Relaxed structures from a DFT study of these cases:
- a 2-atom W cluster on bare β-Si3N4(0001)
- a single W adatom on bare β-Si3N4(0001)
- a 3-atom W cluster on bare β-Si3N4(0001)
- a 4-atom W cluster on bare β-Si3N4(0001)
- a 5-atom W cluster on bare β-Si3N4(0001)
- a 6-atom W cluster on bare β-Si3N4(0001)

They can include metastable forms and reference structures, such as a clean host or a free molecule. Learned potentials proposed many of the starting structures, and made any amorphous part.

A slab (H18N60Si45W2), relaxed in PBEsol with the first 60 atoms held:
125
Lattice="13.1581 0 0 -6.5791 11.3953 0 0 0 25.8" pbc="T T F"
H 10.907 0.976 2
H 6.859 1.36 2
H 1.971 1.461 2
H 4.328 4.775 2
H 0.28 5.159 2
H 8.55 5.26 2
H -2.251 8.573 2
H 6.859 8.957 2
H 1.971 9.058 2
H 4.547 1.866 2.36
H -0.658 2.726 2.36
H 9.269 3.005 2.36
H -2.032 5.664 2.36
H 5.922 6.525 2.36
H 2.69 6.803 2.36
H 4.547 9.463 2.36
H -0.657 10.323 2.36
H -3.889 10.601 2.36
N 8.772 0 3.197
Si 10.487 0.212 3.197
Si 7.731 1.379 3.197
Si 1.52 2.207 3.197
N -0.204 2.392 3.197
N 4.609 2.426 3.197
N 8.752 2.779 3.197
N 2.193 3.798 3.197
Si 3.908 4.011 3.197
Si 1.152 5.177 3.197
Si 8.099 6.006 3.197
N -1.97 6.225 3.197
N 6.376 6.19 3.197
N 2.173 6.577 3.197
N -4.386 7.597 3.197
Si -2.672 7.809 3.197
Si 7.731 8.975 3.197
Si 1.52 9.804 3.197
N -0.204 9.989 3.197
N 4.609 10.023 3.197
N -4.406 10.375 3.197
N 4.386 0 4.649
N 10.985 1.02 4.649
N 1.97 1.372 4.649
N 6.782 1.406 4.649
Si 5.059 1.591 4.649
Si -1.152 2.42 4.649
Si 9.251 3.586 4.649
N -2.193 3.798 4.649
N 4.406 4.818 4.649
N 0.203 5.205 4.649
N 8.549 5.171 4.649
Si -1.52 5.39 4.649
Si 5.427 6.218 4.649
Si 2.672 7.384 4.649
N 4.386 7.597 4.649
N -2.173 8.617 4.649
N 1.97 8.969 4.649
N 6.782 9.003 4.649
Si 5.059 9.188 4.649
Si -1.152 10.017 4.649
Si -3.908 11.183 4.649
N 8.767 0.002 6.142
Si 10.496 0.197 6.104
Si 7.751 1.407 6.078
Si 1.52 2.2 6.113
N -0.214 2.379 6.097
N 4.659 2.427 6.112
N 8.745 2.827 6.126
N 2.206 3.799 6.136
Si 3.929 3.994 6.087
Si 1.163 5.186 6.08
Si 8.056 5.993 6.09
N -1.93 6.229 6.116
N 6.331 6.158 6.133
N 2.144 6.617 6.117
Si -2.689 7.792 6.073
Si 7.716 9.009 6.134
Si 1.508 9.797 6.087
N -0.215 9.927 6.11
N 4.629 10.012 6.105
N -4.394 10.385 6.101
N 8.736 7.591 6.155
N 10.887 1.074 7.55
N 2.086 1.392 7.527
N 6.807 1.353 7.541
Si -1.19 2.465 7.547
N 0.221 5.052 7.55
N -2.301 8.662 7.529
Si -3.803 11.203 7.533
N -2.114 11.39 7.541
Si 5.082 1.595 7.625
N -2.196 3.838 7.64
N 4.328 4.812 7.582
N 8.586 5.225 7.575
Si -1.493 5.422 7.649
N 4.366 7.589 7.621
N 2.038 9.031 7.577
N 6.794 9.089 7.643
Si 5.017 9.178 7.616
Si -1.146 9.972 7.624
Si 9.247 3.602 7.659
Si 5.401 6.2 7.667
Si 2.644 7.372 7.655
Si 7.881 1.471 8.833
Si 3.83 3.731 8.815
Si 1.405 5.142 8.776
Si 7.925 6.209 8.806
Si -2.73 7.598 8.783
Si 1.295 9.953 8.8
N -0.15 2.1 8.866
N 4.594 10.161 8.932
N 2.171 6.538 9.04
N -4.264 10.421 8.985
W 12.682 0.168 9.117
Si 10.348 0.284 9.106
Si 1.571 1.943 9.132
N 4.651 2.362 9.066
N 8.814 2.765 9.071
N -1.905 6.242 9.058
N 6.337 6.235 9.069
Si 7.788 9.11 9.134
N -0.29 9.892 9.07
N 2.173 3.688 9.311
N -4.374 7.623 9.293
N 8.638 0.005 9.357
W -5.34 11.129 10.541

A slab (H18N60Si45W2), relaxed in rev-vdW-DF2 with the first 60 atoms held:
125
Lattice="13.1581 0 0 -6.5791 11.3953 0 0 0 25.8" pbc="T T F"
H 10.907 0.976 2
H 6.859 1.36 2
H 1.971 1.461 2
H 4.328 4.775 2
H 0.28 5.159 2
H 8.55 5.26 2
H -2.251 8.573 2
H 6.859 8.957 2
H 1.971 9.058 2
H 4.547 1.866 2.36
H -0.658 2.726 2.36
H 9.269 3.005 2.36
H -2.032 5.664 2.36
H 5.922 6.525 2.36
H 2.69 6.803 2.36
H 4.547 9.463 2.36
H -0.657 10.323 2.36
H -3.889 10.601 2.36
N 8.772 0 3.197
Si 10.487 0.212 3.197
Si 7.731 1.379 3.197
Si 1.52 2.207 3.197
N -0.204 2.392 3.197
N 4.609 2.426 3.197
N 8.752 2.779 3.197
N 2.193 3.798 3.197
Si 3.908 4.011 3.197
Si 1.152 5.177 3.197
Si 8.099 6.006 3.197
N -1.97 6.225 3.197
N 6.376 6.19 3.197
N 2.173 6.577 3.197
N -4.386 7.597 3.197
Si -2.672 7.809 3.197
Si 7.731 8.975 3.197
Si 1.52 9.804 3.197
N -0.204 9.989 3.197
N 4.609 10.023 3.197
N -4.406 10.375 3.197
N 4.386 0 4.649
N 10.985 1.02 4.649
N 1.97 1.372 4.649
N 6.782 1.406 4.649
Si 5.059 1.591 4.649
Si -1.152 2.42 4.649
Si 9.251 3.586 4.649
N -2.193 3.798 4.649
N 4.406 4.818 4.649
N 0.203 5.205 4.649
N 8.549 5.171 4.649
Si -1.52 5.39 4.649
Si 5.427 6.218 4.649
Si 2.672 7.384 4.649
N 4.386 7.597 4.649
N -2.173 8.617 4.649
N 1.97 8.969 4.649
N 6.782 9.003 4.649
Si 5.059 9.188 4.649
Si -1.152 10.017 4.649
Si -3.908 11.183 4.649
N 8.768 0.002 6.14
Si 10.498 0.197 6.111
Si 7.751 1.408 6.084
Si 1.518 2.199 6.119
N -0.217 2.375 6.104
N 4.658 2.425 6.117
N 8.745 2.829 6.131
N 2.205 3.799 6.134
Si 3.929 3.993 6.092
Si 1.164 5.188 6.085
Si 8.055 5.993 6.095
N -1.927 6.226 6.123
N 6.33 6.16 6.138
N 2.145 6.62 6.125
Si -2.686 7.791 6.078
Si 7.716 9.009 6.14
Si 1.506 9.798 6.092
N -0.219 9.928 6.117
N 4.634 10.011 6.113
N -4.397 10.389 6.107
N 8.738 7.591 6.152
N 2.083 1.4 7.542
N 6.809 1.355 7.55
N -2.3 8.652 7.543
Si -3.811 11.208 7.544
N 10.881 1.07 7.565
Si 5.086 1.594 7.634
Si -1.191 2.458 7.56
N -2.195 3.835 7.649
N 4.329 4.81 7.59
N 0.23 5.056 7.563
N 8.583 5.228 7.585
N 4.365 7.591 7.631
N 2.028 9.036 7.59
Si 5.026 9.179 7.63
Si -1.153 9.968 7.635
N -2.119 11.39 7.551
Si 9.243 3.606 7.668
Si -1.485 5.418 7.661
Si 5.4 6.199 7.676
Si 2.641 7.382 7.667
N 6.799 9.07 7.655
Si 3.851 3.748 8.85
Si 1.394 5.158 8.813
Si 7.927 6.187 8.84
Si -2.715 7.598 8.816
Si 1.288 9.94 8.834
Si 7.86 1.482 8.865
N -0.148 2.109 8.886
N 4.599 10.159 8.953
N -4.272 10.418 8.995
Si 10.341 0.281 9.127
N 4.658 2.364 9.08
N 8.803 2.775 9.085
N -1.894 6.235 9.076
N 6.333 6.226 9.085
N 2.17 6.553 9.06
N -0.302 9.891 9.088
W 12.683 0.177 9.183
Si 1.578 1.959 9.152
Si 7.788 9.1 9.154
N 2.184 3.704 9.328
N -4.369 7.611 9.306
N 8.627 0.007 9.366
W -5.312 11.132 10.592

A slab (H18N60Si45W2), relaxed in PBEsol with the first 60 atoms held:
125
Lattice="13.1581 0 0 -6.5791 11.3953 0 0 0 25.8" pbc="T T F"
H 10.907 0.976 2
H 6.859 1.36 2
H 1.971 1.461 2
H 4.328 4.775 2
H 0.28 5.159 2
H 8.55 5.26 2
H -2.251 8.573 2
H 6.859 8.957 2
H 1.971 9.058 2
H 4.547 1.866 2.36
H -0.658 2.726 2.36
H 9.269 3.005 2.36
H -2.032 5.664 2.36
H 5.922 6.525 2.36
H 2.69 6.803 2.36
H 4.547 9.463 2.36
H -0.657 10.323 2.36
H -3.889 10.601 2.36
N 8.772 0 3.197
Si 10.487 0.212 3.197
Si 7.731 1.379 3.197
Si 1.52 2.207 3.197
N -0.204 2.392 3.197
N 4.609 2.426 3.197
N 8.752 2.779 3.197
N 2.193 3.798 3.197
Si 3.908 4.011 3.197
Si 1.152 5.177 3.197
Si 8.099 6.006 3.197
N -1.97 6.225 3.197
N 6.376 6.19 3.197
N 2.173 6.577 3.197
N -4.386 7.597 3.197
Si -2.672 7.809 3.197
Si 7.731 8.975 3.197
Si 1.52 9.804 3.197
N -0.204 9.989 3.197
N 4.609 10.023 3.197
N -4.406 10.375 3.197
N 4.386 0 4.649
N 10.985 1.02 4.649
N 1.97 1.372 4.649
N 6.782 1.406 4.649
Si 5.059 1.591 4.649
Si -1.152 2.42 4.649
Si 9.251 3.586 4.649
N -2.193 3.798 4.649
N 4.406 4.818 4.649
N 0.203 5.205 4.649
N 8.549 5.171 4.649
Si -1.52 5.39 4.649
Si 5.427 6.218 4.649
Si 2.672 7.384 4.649
N 4.386 7.597 4.649
N -2.173 8.617 4.649
N 1.97 8.969 4.649
N 6.782 9.003 4.649
Si 5.059 9.188 4.649
Si -1.152 10.017 4.649
Si -3.908 11.183 4.649
Si 10.485 0.208 6.085
Si 7.739 1.385 6.109
Si 1.516 2.211 6.085
N -0.212 2.342 6.11
N 4.587 2.404 6.088
N 8.781 2.772 6.086
Si 3.908 3.999 6.107
Si 1.157 5.221 6.094
Si 8.089 6.009 6.11
N -1.92 6.204 6.13
N 6.367 6.218 6.088
N 2.167 6.631 6.131
Si -2.637 7.783 6.094
Si 7.735 8.976 6.085
Si 1.479 9.787 6.095
N -0.247 9.956 6.131
N 4.656 10.041 6.11
N -4.445 10.407 6.11
N 2.186 3.822 6.155
N -4.363 7.59 6.156
N 2.175 11.378 6.156
N 6.759 1.526 7.548
N 4.518 4.779 7.545
N 8.456 5.09 7.55
N 10.862 1.091 7.551
N 2.094 1.444 7.551
Si 4.992 1.524 7.574
Si -1.112 2.389 7.644
Si 9.345 3.56 7.572
N -2.131 3.787 7.607
N 0.257 5.152 7.59
Si 5.402 6.311 7.573
N 4.367 7.656 7.608
N -2.249 8.598 7.59
N 6.782 8.86 7.551
N 1.99 9.043 7.591
Si 5.066 9.238 7.644
Si -3.954 11.164 7.644
N -2.233 11.349 7.609
Si -1.477 5.386 7.667
Si 2.654 7.424 7.667
Si -1.177 9.981 7.668
W 6.584 3.798 7.94
Si 10.374 0.021 8.789
Si 1.41 2.399 8.788
Si 1.45 5.205 8.821
Si -2.8 7.536 8.821
Si 7.953 8.975 8.789
Si 1.346 10.05 8.822
N 4.867 2.575 8.889
N 8.497 2.924 8.882
N 6.372 5.888 8.888
N -0.182 2.361 9.042
N 4.628 10.059 9.042
N -4.447 10.376 9.042
N -2.023 6.144 9.064
N 2.275 6.569 9.064
N -0.248 10.072 9.065
N 8.741 0.087 9.318
Si 7.569 1.535 9.27
N 2.284 3.782 9.315
Si 4.115 4.075 9.256
Si 8.044 5.788 9.275
N 8.71 7.528 9.317
W 6.555 3.799 10.1

A slab (H18N60Si45W2), relaxed in rev-vdW-DF2 with the first 60 atoms held:
125
Lattice="13.1581 0 0 -6.5791 11.3953 0 0 0 25.8" pbc="T T F"
H 10.907 0.976 2
H 6.859 1.36 2
H 1.971 1.461 2
H 4.328 4.775 2
H 0.28 5.159 2
H 8.55 5.26 2
H -2.251 8.573 2
H 6.859 8.957 2
H 1.971 9.058 2
H 4.547 1.866 2.36
H -0.658 2.726 2.36
H 9.269 3.005 2.36
H -2.032 5.664 2.36
H 5.922 6.525 2.36
H 2.69 6.803 2.36
H 4.547 9.463 2.36
H -0.657 10.323 2.36
H -3.889 10.601 2.36
N 8.772 0 3.197
Si 10.487 0.212 3.197
Si 7.731 1.379 3.197
Si 1.52 2.207 3.197
N -0.204 2.392 3.197
N 4.609 2.426 3.197
N 8.752 2.779 3.197
N 2.193 3.798 3.197
Si 3.908 4.011 3.197
Si 1.152 5.177 3.197
Si 8.099 6.006 3.197
N -1.97 6.225 3.197
N 6.376 6.19 3.197
N 2.173 6.577 3.197
N -4.386 7.597 3.197
Si -2.672 7.809 3.197
Si 7.731 8.975 3.197
Si 1.52 9.804 3.197
N -0.204 9.989 3.197
N 4.609 10.023 3.197
N -4.406 10.375 3.197
N 4.386 0 4.649
N 10.985 1.02 4.649
N 1.97 1.372 4.649
N 6.782 1.406 4.649
Si 5.059 1.591 4.649
Si -1.152 2.42 4.649
Si 9.251 3.586 4.649
N -2.193 3.798 4.649
N 4.406 4.818 4.649
N 0.203 5.205 4.649
N 8.549 5.171 4.649
Si -1.52 5.39 4.649
Si 5.427 6.218 4.649
Si 2.672 7.384 4.649
N 4.386 7.597 4.649
N -2.173 8.617 4.649
N 1.97 8.969 4.649
N 6.782 9.003 4.649
Si 5.059 9.188 4.649
Si -1.152 10.017 4.649
Si -3.908 11.183 4.649
Si 10.487 0.207 6.091
Si 7.739 1.387 6.116
Si 1.514 2.211 6.09
N -0.214 2.339 6.117
N 4.591 2.402 6.095
N 8.781 2.776 6.093
Si 3.91 3.999 6.113
Si 1.158 5.221 6.099
Si 8.087 6.007 6.117
N -1.92 6.202 6.136
N 6.363 6.215 6.095
N 2.168 6.632 6.136
Si -2.638 7.782 6.099
Si 7.736 8.978 6.091
Si 1.478 9.788 6.1
N -0.248 9.957 6.136
N 4.661 10.04 6.117
N -4.447 10.412 6.117
N 2.188 3.822 6.153
N -4.365 7.588 6.154
N 2.175 11.381 6.155
N 10.863 1.081 7.565
N 2.086 1.45 7.563
Si 4.993 1.52 7.586
N 6.762 1.522 7.565
Si 9.35 3.561 7.583
N -2.127 3.789 7.612
N 4.511 4.78 7.562
N 8.458 5.092 7.568
N 0.261 5.153 7.598
Si 5.399 6.313 7.585
N 4.364 7.658 7.614
N -2.25 8.593 7.598
N 6.791 8.865 7.564
N 1.986 9.046 7.599
N -2.233 11.346 7.615
Si -1.116 2.383 7.655
Si -1.47 5.389 7.677
Si 2.649 7.43 7.677
Si 5.074 9.237 7.655
Si -1.179 9.974 7.678
Si -3.957 11.171 7.655
W 6.589 3.798 7.97
Si 10.388 0.023 8.824
Si 1.405 2.386 8.822
Si 7.944 8.987 8.824
N 4.84 2.56 8.908
N 8.525 2.906 8.897
Si 1.429 5.221 8.857
N 6.372 5.918 8.906
Si -2.779 7.547 8.857
Si 1.344 10.026 8.858
N -0.191 2.357 9.061
N -2.004 6.149 9.082
N 2.262 6.584 9.082
N -0.254 10.054 9.082
N 4.638 10.054 9.06
N -4.449 10.388 9.06
N 8.745 0.071 9.336
Si 7.585 1.531 9.297
N 2.268 3.788 9.331
Si 4.102 4.063 9.275
Si 8.038 5.802 9.307
N 8.721 7.539 9.334
W 6.543 3.796 10.139

A slab (H18N60Si45W3, net moment 2 μB), relaxed in r2SCAN+rVV10 with the first 60 atoms held:
126
Lattice="13.1581 0 0 -6.5791 11.3953 0 0 0 25.8" pbc="T T F"
H 10.907 0.976 2
H 6.859 1.36 2
H 1.971 1.461 2
H 4.328 4.775 2
H 0.28 5.159 2
H 8.55 5.26 2
H -2.251 8.573 2
H 6.859 8.957 2
H 1.971 9.058 2
H 4.547 1.866 2.36
H -0.658 2.726 2.36
H 9.269 3.005 2.36
H -2.032 5.664 2.36
H 5.922 6.525 2.36
H 2.69 6.803 2.36
H 4.547 9.463 2.36
H -0.657 10.323 2.36
H -3.889 10.601 2.36
N 8.772 0 3.197
Si 10.487 0.212 3.197
Si 7.731 1.379 3.197
Si 1.52 2.207 3.197
N -0.204 2.392 3.197
N 4.609 2.426 3.197
N 8.752 2.779 3.197
N 2.193 3.798 3.197
Si 3.908 4.011 3.197
Si 1.152 5.177 3.197
Si 8.099 6.006 3.197
N -1.97 6.225 3.197
N 6.376 6.19 3.197
N 2.173 6.577 3.197
N -4.386 7.597 3.197
Si -2.672 7.809 3.197
Si 7.731 8.975 3.197
Si 1.52 9.804 3.197
N -0.204 9.989 3.197
N 4.609 10.023 3.197
N -4.406 10.375 3.197
N 4.386 0 4.649
N 10.985 1.02 4.649
N 1.97 1.372 4.649
N 6.782 1.406 4.649
Si 5.059 1.591 4.649
Si -1.152 2.42 4.649
Si 9.251 3.586 4.649
N -2.193 3.798 4.649
N 4.406 4.818 4.649
N 0.203 5.205 4.649
N 8.549 5.171 4.649
Si -1.52 5.39 4.649
Si 5.427 6.218 4.649
Si 2.672 7.384 4.649
N 4.386 7.597 4.649
N -2.173 8.617 4.649
N 1.97 8.969 4.649
N 6.782 9.003 4.649
Si 5.059 9.188 4.649
Si -1.152 10.017 4.649
Si -3.908 11.183 4.649
Si 10.489 0.196 6.072
Si 7.736 1.401 6.105
Si 1.502 2.211 6.072
N -0.224 2.349 6.108
N 4.622 2.41 6.101
N 8.759 2.798 6.101
N 2.192 3.807 6.125
Si 3.922 3.992 6.108
Si 1.171 5.209 6.074
Si 8.08 6.007 6.101
N -1.92 6.211 6.118
N 6.356 6.183 6.099
N 2.161 6.628 6.12
N -4.377 7.597 6.122
Si -2.652 7.778 6.075
Si 7.743 8.99 6.072
Si 1.483 9.803 6.075
N -0.238 9.952 6.117
N 4.657 10.028 6.11
N -4.435 10.415 6.108
N 2.184 11.391 6.125
N 10.873 1.06 7.543
N 2.045 1.441 7.543
Si 9.301 3.627 7.542
N 8.576 5.202 7.543
Si 5.375 6.239 7.544
N 6.806 8.889 7.547
N 6.794 1.392 7.556
Si 5.057 1.531 7.551
Si -1.148 2.394 7.631
N -2.157 3.797 7.583
N 4.38 4.811 7.564
N 0.255 5.145 7.555
Si -1.473 5.382 7.64
Si 2.655 7.428 7.644
N 4.372 7.623 7.588
N -2.245 8.599 7.557
N 1.998 9.048 7.561
Si 5.081 9.202 7.633
Si -1.179 9.982 7.639
Si -3.931 11.191 7.631
N -2.211 11.361 7.573
Si 1.368 2.4 8.77
Si 1.408 5.254 8.798
Si -2.723 7.546 8.801
Si -5.174 8.993 8.768
Si 1.325 10.006 8.796
Si 3.809 11.386 8.767
N -0.216 2.373 9.026
N 4.566 2.362 8.972
N 8.746 2.851 8.975
N 6.372 6.201 8.952
N -0.26 10.004 9.048
N 4.618 10.024 9.023
N -4.405 10.378 9.022
Si 7.661 1.496 9.084
Si 4.011 4.006 9.094
Si 8.081 5.88 9.081
N -1.939 6.168 9.052
N 2.21 6.621 9.051
N 8.741 0.047 9.257
N 2.219 3.81 9.262
N 8.776 7.548 9.263
W 5.819 2.596 10.488
W 5.916 5.064 10.467
W 7.987 3.75 10.57

A slab (H18N60Si45W3, net moment 2 μB), relaxed in r2SCAN+rVV10 with the first 60 atoms held:
126
Lattice="13.1581 0 0 -6.5791 11.3953 0 0 0 25.8" pbc="T T F"
H 10.907 0.976 2
H 6.859 1.36 2
H 1.971 1.461 2
H 4.328 4.775 2
H 0.28 5.159 2
H 8.55 5.26 2
H -2.251 8.573 2
H 6.859 8.957 2
H 1.971 9.058 2
H 4.547 1.866 2.36
H -0.658 2.726 2.36
H 9.269 3.005 2.36
H -2.032 5.664 2.36
H 5.922 6.525 2.36
H 2.69 6.803 2.36
H 4.547 9.463 2.36
H -0.657 10.323 2.36
H -3.889 10.601 2.36
N 8.772 0 3.197
Si 10.487 0.212 3.197
Si 7.731 1.379 3.197
Si 1.52 2.207 3.197
N -0.204 2.392 3.197
N 4.609 2.426 3.197
N 8.752 2.779 3.197
N 2.193 3.798 3.197
Si 3.908 4.011 3.197
Si 1.152 5.177 3.197
Si 8.099 6.006 3.197
N -1.97 6.225 3.197
N 6.376 6.19 3.197
N 2.173 6.577 3.197
N -4.386 7.597 3.197
Si -2.672 7.809 3.197
Si 7.731 8.975 3.197
Si 1.52 9.804 3.197
N -0.204 9.989 3.197
N 4.609 10.023 3.197
N -4.406 10.375 3.197
N 4.386 0 4.649
N 10.985 1.02 4.649
N 1.97 1.372 4.649
N 6.782 1.406 4.649
Si 5.059 1.591 4.649
Si -1.152 2.42 4.649
Si 9.251 3.586 4.649
N -2.193 3.798 4.649
N 4.406 4.818 4.649
N 0.203 5.205 4.649
N 8.549 5.171 4.649
Si -1.52 5.39 4.649
Si 5.427 6.218 4.649
Si 2.672 7.384 4.649
N 4.386 7.597 4.649
N -2.173 8.617 4.649
N 1.97 8.969 4.649
N 6.782 9.003 4.649
Si 5.059 9.188 4.649
Si -1.152 10.017 4.649
Si -3.908 11.183 4.649
Si 10.492 0.194 6.071
Si 7.74 1.397 6.102
Si 1.503 2.213 6.071
N -0.223 2.347 6.11
N 4.62 2.411 6.098
N 8.757 2.799 6.098
N 2.192 3.809 6.123
Si 3.922 3.995 6.109
Si 1.17 5.21 6.075
Si 8.079 6.004 6.109
N -1.919 6.212 6.119
N 6.356 6.182 6.099
N 2.16 6.627 6.119
N -4.379 7.596 6.122
Si -2.653 7.778 6.074
Si 7.742 8.989 6.073
Si 1.483 9.802 6.075
N -0.239 9.953 6.117
N 4.657 10.027 6.11
N -4.436 10.415 6.109
N 2.187 11.388 6.122
N 10.871 1.058 7.544
N 2.057 1.448 7.543
N 6.793 1.375 7.544
Si 5.065 1.53 7.541
Si 9.3 3.625 7.54
Si 5.375 6.237 7.544
N 6.804 8.896 7.548
Si -1.151 2.392 7.632
N -2.158 3.797 7.585
N 4.377 4.812 7.567
N 0.255 5.143 7.558
N 8.575 5.203 7.558
Si -1.474 5.382 7.641
Si 2.655 7.425 7.644
N 4.371 7.623 7.587
N -2.247 8.602 7.555
N 1.993 9.043 7.56
Si 5.077 9.203 7.634
Si -1.181 9.983 7.639
Si -3.932 11.194 7.631
N -2.212 11.366 7.579
Si 1.366 2.399 8.767
Si 1.414 5.247 8.797
Si -2.727 7.551 8.799
Si -5.176 9.006 8.767
Si 1.319 9.994 8.799
Si 3.796 11.386 8.766
N 8.746 2.813 8.948
N 6.368 6.201 8.949
N -0.217 2.37 9.027
N 4.653 2.392 8.968
N 4.606 10.024 9.022
N -4.415 10.395 9.026
Si 7.631 1.481 9.077
Si 4.022 4.008 9.104
Si 8.082 5.894 9.107
N -1.947 6.172 9.051
N 2.206 6.619 9.05
N -0.265 9.995 9.05
N 8.726 0.039 9.262
N 2.229 3.8 9.259
N 8.775 7.565 9.26
W 7.986 3.718 10.518
W 5.952 5.062 10.474
W 5.796 2.622 10.573

A slab (H18N60Si45W3), relaxed in r2SCAN+rVV10 with the first 60 atoms held:
126
Lattice="13.1581 0 0 -6.5791 11.3953 0 0 0 25.8" pbc="T T F"
H 10.907 0.976 2
H 6.859 1.36 2
H 1.971 1.461 2
H 4.328 4.775 2
H 0.28 5.159 2
H 8.55 5.26 2
H -2.251 8.573 2
H 6.859 8.957 2
H 1.971 9.058 2
H 4.547 1.866 2.36
H -0.658 2.726 2.36
H 9.269 3.005 2.36
H -2.032 5.664 2.36
H 5.922 6.525 2.36
H 2.69 6.803 2.36
H 4.547 9.463 2.36
H -0.657 10.323 2.36
H -3.889 10.601 2.36
N 8.772 0 3.197
Si 10.487 0.212 3.197
Si 7.731 1.379 3.197
Si 1.52 2.207 3.197
N -0.204 2.392 3.197
N 4.609 2.426 3.197
N 8.752 2.779 3.197
N 2.193 3.798 3.197
Si 3.908 4.011 3.197
Si 1.152 5.177 3.197
Si 8.099 6.006 3.197
N -1.97 6.225 3.197
N 6.376 6.19 3.197
N 2.173 6.577 3.197
N -4.386 7.597 3.197
Si -2.672 7.809 3.197
Si 7.731 8.975 3.197
Si 1.52 9.804 3.197
N -0.204 9.989 3.197
N 4.609 10.023 3.197
N -4.406 10.375 3.197
N 4.386 0 4.649
N 10.985 1.02 4.649
N 1.97 1.372 4.649
N 6.782 1.406 4.649
Si 5.059 1.591 4.649
Si -1.152 2.42 4.649
Si 9.251 3.586 4.649
N -2.193 3.798 4.649
N 4.406 4.818 4.649
N 0.203 5.205 4.649
N 8.549 5.171 4.649
Si -1.52 5.39 4.649
Si 5.427 6.218 4.649
Si 2.672 7.384 4.649
N 4.386 7.597 4.649
N -2.173 8.617 4.649
N 1.97 8.969 4.649
N 6.782 9.003 4.649
Si 5.059 9.188 4.649
Si -1.152 10.017 4.649
Si -3.908 11.183 4.649
N 8.773 0.014 6.135
Si 10.502 0.186 6.085
Si 7.75 1.414 6.073
Si 1.504 2.179 6.129
N -0.222 2.385 6.099
N 4.655 2.42 6.109
N 8.753 2.82 6.117
N 2.199 3.78 6.132
Si 3.919 3.982 6.073
Si 1.164 5.178 6.074
Si 8.055 6.002 6.079
N -1.94 6.226 6.104
N 6.334 6.166 6.121
N 2.144 6.612 6.109
N 8.737 7.599 6.148
Si -2.682 7.791 6.069
Si 7.726 9.022 6.12
Si 1.504 9.812 6.072
N -0.217 9.943 6.104
N 4.617 10.002 6.098
N -4.384 10.389 6.095
N 4.457 0.002 7.547
N 10.984 1.001 7.542
N 6.819 1.365 7.545
N 0.223 5.089 7.544
N -2.27 8.636 7.524
N 2.043 9.052 7.548
Si -3.807 11.185 7.544
N 1.983 1.345 7.579
Si 5.091 1.594 7.623
Si -1.179 2.483 7.568
Si 9.247 3.618 7.638
N -2.202 3.839 7.6
N 4.32 4.809 7.553
N 8.563 5.218 7.554
Si -1.497 5.422 7.635
Si 5.389 6.183 7.641
Si 2.639 7.4 7.632
N 4.364 7.572 7.589
Si 5.016 9.146 7.592
N 6.79 9.161 7.614
Si -1.153 9.973 7.619
Si 7.925 1.467 8.812
Si 3.82 3.759 8.793
Si 1.387 5.237 8.773
Si 7.902 6.168 8.8
Si -2.764 7.592 8.774
Si 1.32 9.957 8.786
W 12.763 0.149 8.932
N -0.21 2.189 8.938
N -4.152 10.228 8.943
N 4.615 2.38 9.033
N 8.825 2.774 9.037
N -1.933 6.242 9.025
N 6.316 6.2 9.039
N 2.131 6.635 9.03
N -0.259 9.936 9.038
N 4.585 10.057 8.961
Si 10.419 0.206 9.079
Si 1.488 2.101 9.222
Si 7.714 9.061 9.177
N 8.694 0.005 9.318
N 2.173 3.801 9.258
N 8.748 7.575 9.26
W -4.781 11.342 10.408
W 6.421 10.211 10.874
